Relaxed structures: Fm-3m Rh(100) on C2/c BiVO4(010)

4 cells of Rh(100) on 1 of BiVO4(010), with [01-1] along [001]; the film is strained by −4.6% and −4.8% in the plane and +4.1% along its normal. The learned potential PET-MAD placed the film on the substrate, for up to three pairs of terminations. DFT then relaxed up to 6 Å on each side of the interface, with the rest of the substrate held and the rest of the film rigid, and the same atoms of each slab alone.

The interface (Bi8O32Rh28V8), relaxed in r2SCAN+rVV10:
76
Lattice="5.1104 0 0 0.0016 5.1177 0 0 0 50.4" pbc="T T F"
O 2.406 1.825 7.394
O 0.123 3.327 7.423
V 1.275 2.559 8.35
Bi 3.843 5.098 8.381
O 0.452 1.229 9.236
O 2.111 3.873 9.247
O 3.075 1.259 10.192
O 4.592 3.86 10.193
Bi 1.28 0.001 11.096
V 3.83 2.558 11.092
O 5.068 1.871 12.032
O 2.597 3.245 12.037
O 2.556 0.724 13.124
O 0.001 4.394 13.124
V 3.833 0 14.04
Bi 1.278 2.559 14.045
O 4.546 1.271 14.961
O 3.121 3.847 14.961
O 1.991 1.271 16.029
O 0.566 3.847 16.029
Bi 3.834 2.559 16.946
V 1.278 0 16.951
O 0.001 0.724 17.867
O 2.556 4.394 17.867
O 2.555 1.835 18.906
O 0.001 3.282 18.906
Bi 3.833 0 19.827
V 1.278 2.559 19.822
O 0.565 1.288 20.744
O 1.992 3.83 20.744
O 3.12 1.288 21.811
O 4.547 3.829 21.811
Bi 1.278 0 22.728
V 3.834 2.559 22.733
O 0 1.835 23.649
O 2.557 3.282 23.649
O 2.55 0.732 24.671
O 0.014 4.384 24.701
V 3.829 0.018 25.585
Bi 1.263 2.566 25.598
O 4.548 1.279 26.504
O 3.098 3.914 26.535
O 1.95 1.259 27.649
O 0.574 3.762 27.628
V 1.142 0.032 28.491
Bi 3.82 2.651 28.576
O 4.783 0.693 29.179
O 2.384 4.467 29.559
Rh 2.331 0.607 31.209
Rh 4.891 0.573 31.209
Rh 2.306 3.101 31.174
Rh 4.872 3.144 31.249
Rh 1.052 1.848 33.157
Rh 3.592 1.862 33.163
Rh 1.051 4.412 33.187
Rh 3.612 4.418 33.183
Rh 2.324 0.58 35.141
Rh 4.878 0.582 35.14
Rh 2.327 3.134 35.144
Rh 4.881 3.139 35.137
Rh 1.048 1.861 37.124
Rh 3.603 1.861 37.124
Rh 1.049 4.419 37.124
Rh 3.604 4.419 37.124
Rh 2.327 0.581 39.09
Rh 4.882 0.581 39.09
Rh 2.328 3.139 39.09
Rh 4.883 3.139 39.09
Rh 1.052 1.858 41.053
Rh 3.607 1.858 41.053
Rh 1.053 4.417 41.053
Rh 3.608 4.417 41.053
Rh 2.332 0.579 42.988
Rh 4.887 0.579 42.988
Rh 2.332 3.138 42.988
Rh 4.888 3.138 42.988

The strained slab of Fm-3m Rh(100) alone (Rh28), relaxed in r2SCAN+rVV10:
28
Lattice="5.1104 0 0 0.0016 5.1177 0 0 0 25.6" pbc="T T F"
Rh 0.861 0.781 6.868
Rh 3.418 1.389 6.861
Rh 0.263 3.343 6.877
Rh 2.816 3.946 6.87
Rh 1.83 2.348 8.814
Rh 4.377 4.919 8.814
Rh 4.385 2.358 9.02
Rh 1.822 4.908 9.02
Rh 0.556 1.065 10.886
Rh 3.112 1.083 10.884
Rh 0.539 3.624 10.888
Rh 3.095 3.642 10.886
Rh 1.824 2.354 12.869
Rh 4.38 2.354 12.869
Rh 1.825 4.913 12.869
Rh 4.38 4.913 12.869
Rh 0.548 1.074 14.835
Rh 3.103 1.074 14.835
Rh 0.549 3.633 14.835
Rh 3.104 3.633 14.835
Rh 1.828 2.351 16.798
Rh 4.383 2.351 16.798
Rh 1.829 4.91 16.798
Rh 4.384 4.91 16.798
Rh 0.552 1.072 18.733
Rh 3.108 1.072 18.733
Rh 0.553 3.631 18.733
Rh 3.108 3.631 18.733

The interface (Bi8O32Rh28V8), relaxed in r2SCAN+rVV10:
76
Lattice="5.1104 0 0 0.0016 5.1177 0 0 0 50.4" pbc="T T F"
O 2.017 1.145 7.4
O 0.517 3.979 7.405
V 1.276 0.001 8.342
Bi 3.841 2.563 8.376
O 5.075 0.831 9.248
O 2.606 4.291 9.228
O 2.585 1.801 10.188
O 5.09 3.321 10.181
V 1.279 2.558 11.083
Bi 3.837 5.117 11.085
O 0.594 1.327 12.029
O 1.96 3.794 12.023
O 3.12 1.288 13.131
O 4.547 3.829 13.131
Bi 1.278 0 14.048
V 3.834 2.559 14.053
O 0 1.835 14.969
O 2.557 3.282 14.969
O 2.556 0.724 16.007
O 0.001 4.394 16.007
V 3.833 0 16.923
Bi 1.278 2.559 16.928
O 4.546 1.271 17.845
O 3.121 3.847 17.845
O 1.991 1.271 18.913
O 0.566 3.847 18.913
V 1.278 0 19.835
Bi 3.834 2.559 19.83
O 0.001 0.724 20.751
O 2.556 4.394 20.751
O 2.555 1.835 21.79
O 0.001 3.282 21.79
Bi 3.833 0 22.711
V 1.278 2.559 22.706
O 0.565 1.288 23.627
O 1.992 3.83 23.627
O 3.104 1.276 24.668
O 4.566 3.839 24.689
V 3.816 2.554 25.583
Bi 1.271 5.102 25.587
O 5.045 1.827 26.531
O 2.553 3.275 26.498
O 2.563 0.685 27.635
O 0.069 4.41 27.602
V 3.798 4.984 28.471
Bi 1.188 2.543 28.559
O 3.142 3.518 29.168
O 4.481 1.102 29.544
Rh 0.73 1.045 31.163
Rh 3.222 1.066 31.2
Rh 0.697 3.613 31.243
Rh 3.264 3.63 31.199
Rh 1.984 4.904 33.15
Rh 1.969 2.329 33.155
Rh 4.527 2.35 33.175
Rh 4.534 4.902 33.179
Rh 0.699 1.063 35.136
Rh 3.249 1.061 35.133
Rh 0.695 3.621 35.13
Rh 3.249 3.62 35.13
Rh 1.972 2.343 37.114
Rh 4.527 2.343 37.114
Rh 1.972 4.902 37.114
Rh 4.527 4.902 37.114
Rh 0.695 1.063 39.08
Rh 3.25 1.063 39.08
Rh 0.696 3.622 39.08
Rh 3.251 3.622 39.08
Rh 1.975 2.34 41.042
Rh 4.53 2.34 41.042
Rh 1.976 4.899 41.042
Rh 4.531 4.899 41.042
Rh 0.7 1.061 42.978
Rh 3.255 1.061 42.978
Rh 0.7 3.62 42.978
Rh 3.256 3.62 42.978
